Relaxed surfaces of CaZn2P2 (P-3m1)

Miller indices refer to the conventional cell with roughly a = 4.0 Å, c = 6.8 Å. A slab's termination, or an adsorbate's site, needn't be the most stable one. Unless it was free, the lattice is the bulk crystal's, which may come from another functional.

A (10-11) slab (3 Ca, 6 P and 6 Zn atoms), relaxed in r2SCAN+rVV10:
15
Lattice="4.0002 0 0 2.0001 7.6142 0 0 0 23.0383" pbc="T T F"
Zn 2 1.7 7.996
P 4 0.499 8.14
Ca 4 6.045 8.422
P 2 3.952 8.588
Zn 4 2.914 9.458
Zn 4 0.14 10.547
P 4 6.589 11.259
Ca 2 4.462 11.519
P 4 2.335 11.779
Zn 2 1.17 12.491
Zn 4 6.01 13.58
P 2 4.972 14.45
Ca 4 2.878 14.616
P 2 0.811 14.898
Zn 2 7.224 15.042

A (10-11) slab with H added as an adsorbate (6 Ca, 1 H, 12 P and 12 Zn atoms), relaxed in r2SCAN+rVV10 with the first 16 atoms held:
31
Lattice="2.0001 7.6142 0 -8.0004 0 0 0 0 23.0383" pbc="T T F"
Zn -6 1.7 6.746
Zn -2 1.7 6.746
P -4 0.499 6.89
P 0 0.499 6.89
Ca -4 6.045 7.172
Ca 0 6.045 7.172
P -6 3.952 7.338
P -2 3.952 7.338
Zn -4 2.914 8.208
Zn 0 2.914 8.208
Zn -4 0.14 9.297
Zn 0 0.14 9.297
P -4 6.589 10.009
P 0 6.589 10.009
Ca -6 4.462 10.269
Ca -2 4.462 10.269
P -3.999 2.323 10.517
P -0.001 2.323 10.52
Zn -5.999 1.157 11.255
Zn -2 1.155 11.255
Zn -4.069 6.113 12.392
Zn 0.068 6.113 12.391
P -6 4.946 13.147
P -2.001 4.984 13.164
Ca -4.011 2.856 13.396
Ca 0.011 2.861 13.4
P -6.039 0.728 13.595
P -1.961 0.74 13.596
Zn -1.997 7.23 13.811
Zn -6.008 7.011 14.536
H -6.001 6.942 16.083

A (10-11) slab with H added as an adsorbate (6 Ca, 1 H, 12 P and 12 Zn atoms), relaxed in r2SCAN+rVV10 with the first 16 atoms held:
31
Lattice="2.0001 7.6142 0 -8.0004 0 0 0 0 23.0383" pbc="T T F"
Zn -6 1.7 6.746
Zn -2 1.7 6.746
P -4 0.499 6.89
P 0 0.499 6.89
Ca -4 6.045 7.172
Ca 0 6.045 7.172
P -6 3.952 7.338
P -2 3.952 7.338
Zn -4 2.914 8.208
Zn 0 2.914 8.208
Zn -4 0.14 9.297
Zn 0 0.14 9.297
P -4 6.589 10.009
P 0 6.589 10.009
Ca -6 4.462 10.269
Ca -2 4.462 10.269
P -4.004 2.329 10.509
P 0 2.341 10.528
Zn -6.01 1.2 11.222
Zn -1.992 1.192 11.197
Zn -3.892 6.091 12.34
Zn -0.126 6.125 12.349
P -6.022 5.09 13.091
Ca -3.959 2.881 13.269
Ca -0.051 2.902 13.296
P -2.009 5.012 13.285
P -2.026 0.824 13.622
Zn -5.989 7.425 13.594
P -5.99 0.88 13.652
Zn -2.023 7.28 13.897
H -6.139 4.699 14.467

A (10-11) slab with H added as an adsorbate (6 Ca, 1 H, 12 P and 12 Zn atoms), relaxed in r2SCAN+rVV10 with the first 16 atoms held:
31
Lattice="2.0001 7.6142 0 -8.0004 0 0 0 0 23.0383" pbc="T T F"
Zn -6 1.7 6.746
Zn -2 1.7 6.746
P -4 0.499 6.89
P 0 0.499 6.89
Ca -4 6.045 7.172
Ca 0 6.045 7.172
P -6 3.952 7.338
P -2 3.952 7.338
Zn -4 2.914 8.208
Zn 0 2.914 8.208
Zn -4 0.14 9.297
Zn 0 0.14 9.297
P -4 6.589 10.009
P 0 6.589 10.009
Ca -6 4.462 10.269
Ca -2 4.462 10.269
P -4.007 2.336 10.539
P 0.001 2.336 10.535
Zn -2.003 1.182 11.216
Zn -6.005 1.162 11.256
Zn -0.013 5.944 12.3
Zn -3.995 5.995 12.32
P -6.002 4.97 13.203
P -1.998 4.976 13.228
Ca -3.998 2.883 13.39
Ca -0.011 2.892 13.391
P -2.006 0.72 13.6
P -6.003 0.814 13.667
Zn -5.975 7.206 13.818
Zn -2.029 7.213 13.808
H -1.975 2.177 14.352

A (10-11) slab with H added as an adsorbate (6 Ca, 1 H, 12 P and 12 Zn atoms, net moment 1 μB), relaxed in r2SCAN+rVV10 with the first 16 atoms held:
31
Lattice="2.0001 7.6142 0 -8.0004 0 0 0 0 23.0383" pbc="T T F"
Zn -6 1.7 6.746
Zn -2 1.7 6.746
P -4 0.499 6.89
P 0 0.499 6.89
Ca -4 6.045 7.172
Ca 0 6.045 7.172
P -6 3.952 7.338
P -2 3.952 7.338
Zn -4 2.914 8.208
Zn 0 2.914 8.208
Zn -4 0.14 9.297
Zn 0 0.14 9.297
P -4 6.589 10.009
P 0 6.589 10.009
Ca -6 4.462 10.269
Ca -2 4.462 10.269
P -4.001 2.334 10.547
P 0.002 2.335 10.546
Zn -1.999 1.181 11.241
Zn -6 1.173 11.266
Zn -4.003 6.009 12.312
Zn 0.009 5.975 12.295
P -5.996 4.973 13.209
P -1.999 5.004 13.171
Ca -3.962 2.898 13.434
Ca -0.035 2.899 13.43
P -1.995 0.733 13.644
P -6.003 0.838 13.68
Zn -5.964 7.207 13.833
Zn -2.033 7.223 13.825
H -2 2.179 14.576

A (10-11) slab (6 Ca, 12 P and 12 Zn atoms), relaxed in r2SCAN+rVV10 with the first 16 atoms held:
30
Lattice="2.0001 7.6142 0 -8.0004 0 0 0 0 23.0383" pbc="T T F"
Zn -6 1.7 6.746
Zn -2 1.7 6.746
P -4 0.499 6.89
P 0 0.499 6.89
Ca -4 6.045 7.172
Ca 0 6.045 7.172
P -6 3.952 7.338
P -2 3.952 7.338
Zn -4 2.914 8.208
Zn 0 2.914 8.208
Zn -4 0.14 9.297
Zn 0 0.14 9.297
P -4 6.589 10.009
P 0 6.589 10.009
Ca -6 4.462 10.269
Ca -2 4.462 10.269
P -4.001 2.335 10.53
P 0 2.335 10.53
Zn -6.001 1.169 11.241
Zn -2.001 1.169 11.241
Zn -4.001 6.008 12.329
Zn -0.001 6.009 12.329
P -6.002 4.972 13.198
P -2.001 4.971 13.198
Ca -4.002 2.877 13.367
Ca -0.001 2.878 13.366
P -6.002 0.81 13.647
P -2.001 0.81 13.648
Zn -6.002 7.224 13.786
Zn -2.001 7.223 13.787
